Relaxed surfaces of DyLa3Ni4 (P3m1)

Miller indices refer to the conventional cell with roughly a = 4.0 Å, c = 14.3 Å. A slab's termination, or an adsorbate's site, needn't be the most stable one. Unless it was free, the lattice is the bulk crystal's, which may come from another functional.

A (0001) slab (DyLa3Ni4), relaxed in r2SCAN with the first 2 atoms held:
8
Lattice="4.0443 0 0 -2.0221 3.5024 0 0 0 26.247" pbc="T T F"
La 2.022 1.167 11.586
Dy 0 2.335 14.864
La 2.022 1.167 7.874
Ni 0 0 9.643
Ni 0 2.335 9.626
Ni 0 0 16.575
Ni 2.022 1.167 16.552
La 0 2.335 18.373

A (0001) slab (DyLa3Ni4, net moment 0.3 μB), relaxed in r2SCAN with the first 2 atoms held:
8
Lattice="4.0443 0 0 -2.0221 3.5024 0 0 0 26.5722" pbc="T T F"
La 0 2.335 11.383
La 2.022 1.167 14.986
Dy 0 2.335 7.861
Ni 0 0 9.394
Ni 2.022 1.167 9.381
Ni 0 0 16.908
Ni 0 2.335 16.912
La 2.022 1.167 18.688
